Relaxed crystal structures

HfIrBe4 (F-43m), relaxed in r2SCAN:
{"group": "F-43m", "cell": {"a": 6.384}, "sites": [["Hf", "4a", 0, 0, 0], ["Ir", "4c", 0.25, 0.25, 0.25], ["Be", "16e", 0.6255, 0.6255, 0.6255]]}

LuIrBe4 (F-43m), relaxed in r2SCAN:
{"group": "F-43m", "cell": {"a": 6.488}, "sites": [["Lu", "4a", 0, 0, 0], ["Ir", "4c", 0.25, 0.25, 0.25], ["Be", "16e", 0.6228, 0.6228, 0.6228]]}

IrBeAl (I4mm), relaxed in r2SCAN:
{"group": "I4mm", "cell": {"a": 2.958, "c": 8.181}, "sites": [["Ir", "2a", 0, 0, 0], ["Al", "2a", 0, 0, 0.3166], ["Be", "2a", 0, 0, 0.6432]]}

MnIr (P4/mmm), relaxed in PBEsol:
{"group": "P4/mmm", "cell": {"a": 2.671, "c": 3.599}, "sites": [["Mn", "1a", 0, 0, 0], ["Ir", "1d", 0.5, 0.5, 0.5]]}

LuIrB4 (Pbam), relaxed in r2SCAN:
{"group": "Pbam", "cell": {"a": 5.909, "b": 11.476, "c": 3.518}, "sites": [["Lu", "4g", 0.1326, 0.1484, 0], ["Ir", "4g", 0.1458, 0.4025, 0], ["B", "4h", 0.2941, 0.3119, 0.5], ["B", "4h", 0.3648, 0.4702, 0.5], ["B", "4h", 0.3869, 0.0473, 0.5], ["B", "4h", 0.4768, 0.1931, 0.5]]}

ReIrAl4 (Cmmm), relaxed in r2SCAN:
{"group": "Cmmm", "cell": {"a": 8.356, "b": 4.49, "c": 4.484}, "sites": [["Re", "2a", 0, 0, 0], ["Ir", "2c", 0.5, 0, 0.5], ["Al", "4g", 0.3365, 0, 0], ["Al", "4h", 0.1598, 0, 0.5]]}

ReIrAl4 (F222), relaxed in r2SCAN:
{"group": "F222", "cell": {"a": 8.069, "b": 4.717, "c": 8.868}, "sites": [["Re", "4a", 0, 0, 0], ["Ir", "4c", 0.25, 0.25, 0.25], ["Al", "8e", 0.3316, 0, 0], ["Al", "8j", 0.5794, 0.25, 0.25]]}

IrBe3 (Pmmn), relaxed in PBEsol:
{"group": "Pmmn", "origin": 1, "cell": {"a": 4.672, "b": 3.752, "c": 4.294}, "sites": [["Ir", "2a", 0, 0, 0.6573], ["Be", "2b", 0, 0.5, 0.3242], ["Be", "4f", 0.2424, 0, 0.1532]]}

WIr2Be9 (Pmmn), relaxed in r2SCAN:
{"group": "Pmmn", "origin": 1, "cell": {"a": 4.564, "b": 11.235, "c": 4.447}, "sites": [["W", "2a", 0, 0, 0.6352], ["Ir", "4e", 0, 0.3335, 0.6161], ["Be", "2b", 0, 0.5, 0.2884], ["Be", "4e", 0, 0.1627, 0.2835], ["Be", "4f", 0.2489, 0, 0.1478], ["Be", "8g", 0.2445, 0.3315, 0.1391]]}

WIrAl3Si (Amm2), relaxed in r2SCAN:
{"group": "Amm2", "cell": {"a": 4.537, "b": 4.518, "c": 8.197}, "sites": [["W", "2a", 0, 0, 0], ["Ir", "2b", 0.5, 0, 0.5024], ["Si", "2a", 0, 0, 0.3414], ["Al", "2a", 0, 0, 0.6723], ["Al", "2b", 0.5, 0, 0.1657], ["Al", "2b", 0.5, 0, 0.8411]]}

Ir4PtBe16Ge3 (P-43m), relaxed in r2SCAN:
{"group": "P-43m", "cell": {"a": 6.168}, "sites": [["Pt", "1a", 0, 0, 0], ["Ge", "3c", 0, 0.5, 0.5], ["Ir", "4e", 0.2623, 0.2623, 0.2623], ["Be", "4e", 0.6248, 0.6248, 0.6248], ["Be", "12i", 0.1202, 0.1202, 0.6321]]}
